Relaxed surfaces of LaIn4 (Imma)

Miller indices refer to the conventional cell with roughly a = 4.9 Å, b = 7.0 Å, c = 15.8 Å. A slab's termination, or an adsorbate's site, needn't be the most stable one. Unless it was free, the lattice is the bulk crystal's, which may come from another functional.

A (105) slab (32 In and 8 La atoms), relaxed in r2SCAN+rVV10:
40
Lattice="6.9537 0 0 -3.4768 14.4491 0 0 0 23.789" pbc="T T F"
In -0.154 11.958 7.714
In 3.619 11.956 7.714
In 0.169 0.486 7.858
In 3.312 0.488 7.855
In -1.742 9.093 7.888
In 1.738 3.109 8.001
La 5.216 3.235 8.009
In -0.094 6.205 8.051
In 3.56 6.201 8.052
La 1.734 9.223 8.298
La 1.739 13.559 10.371
In -1.739 13.662 10.37
In -0.199 10.847 10.533
In 3.675 10.844 10.532
In 0.029 2.029 10.638
In 3.447 2.027 10.636
In -0.204 7.861 10.584
In 3.675 7.86 10.585
In 5.216 4.914 10.815
La 1.737 5.034 10.82
La 1.74 9.396 12.969
In -1.739 9.516 12.974
In -0.198 6.569 13.204
In 3.681 6.568 13.205
In 0.03 12.402 13.153
In 3.447 12.4 13.151
In -0.198 3.586 13.257
In 3.676 3.583 13.256
In 5.216 0.767 13.419
La 1.737 0.87 13.418
La 1.743 5.206 15.491
In -0.083 8.229 15.737
In 3.571 8.225 15.738
La -1.739 11.194 15.78
In 1.738 11.321 15.788
In 5.219 5.337 15.901
In 0.165 13.942 15.934
In 3.308 13.944 15.931
In -0.143 2.474 16.075
In 3.631 2.472 16.075

A (100) slab (40 In and 10 La atoms), relaxed in r2SCAN+rVV10:
50
Lattice="6.9537 0 0 0 15.4337 0 0 0 25.4126" pbc="T T F"
In 0.172 3.099 7.589
In 3.305 3.099 7.589
In 3.649 12.335 7.589
In 6.782 12.335 7.589
In 1.738 6.03 7.861
In 5.215 9.403 7.861
In 0 0 8.016
In 3.477 0 8.016
La 5.215 5.979 7.983
La 1.738 9.455 7.983
In 1.738 1.611 10.224
In 0.221 4.616 10.237
In 3.255 4.616 10.237
In 3.698 10.818 10.237
In 6.732 10.818 10.237
In 5.215 13.822 10.224
La 5.215 1.8 10.326
In 0 7.717 10.301
In 3.477 7.717 10.301
La 1.738 13.634 10.326
In 0 0 12.706
In 3.477 0 12.706
In 0.233 3.038 12.706
In 3.244 3.038 12.706
La 5.215 5.938 12.706
In 1.738 6.122 12.706
In 5.215 9.312 12.706
La 1.738 9.495 12.706
In 3.71 12.396 12.706
In 6.72 12.396 12.706
La 5.215 1.8 15.087
In 0 7.717 15.112
In 3.477 7.717 15.112
La 1.738 13.634 15.087
In 1.738 1.611 15.189
In 0.221 4.616 15.175
In 3.255 4.616 15.175
In 3.698 10.818 15.175
In 6.732 10.818 15.175
In 5.215 13.822 15.189
In 0 0 17.396
In 3.477 0 17.396
La 5.215 5.979 17.43
La 1.738 9.455 17.43
In 1.738 6.03 17.552
In 5.215 9.403 17.552
In 0.172 3.099 17.824
In 3.305 3.099 17.824
In 3.649 12.335 17.824
In 6.782 12.335 17.824

A (121) slab (32 In and 8 La atoms), relaxed in r2SCAN+rVV10:
40
Lattice="8.8095 0 0 -3.3548 10.682 0 0 0 25.4378" pbc="T T F"
In -1.224 5.192 7.787
In 1.186 10.297 8.103
La 7.26 1.946 8.322
In 1.337 7.184 8.336
In 4.001 9.179 8.537
In 1.42 0.448 8.646
In 3.916 2.416 8.759
In 1.321 3.812 8.76
In -1.862 7.885 8.796
La 4.36 5.763 8.933
In 0.083 8.928 10.691
In 5.914 3.508 10.883
In 6.007 0.244 11
La -0.217 5.657 11.211
In -0.09 2.185 11.327
In 2.72 7.594 11.32
In 2.768 1.007 11.426
In 2.83 4.246 11.593
La 5.632 9.43 11.64
In 5.345 6.163 12.107
In 4.785 2.047 13.331
In 7.301 3.964 13.845
La 1.143 9.461 13.797
In -1.447 7.203 14.011
In 7.411 0.616 14.118
In 1.411 6.024 14.111
La 1.538 2.553 14.227
In 4.123 7.965 14.438
In 4.216 4.702 14.554
In -2.117 9.964 14.746
La 5.771 2.447 16.505
In 3.183 0.325 16.642
In 0 4.398 16.678
In 6.215 5.794 16.679
In -0.099 7.761 16.792
In 2.775 9.712 16.9
In -0.016 1.026 17.102
La 2.871 6.264 17.116
In 5.59 8.595 17.335
In 2.545 3.017 17.651
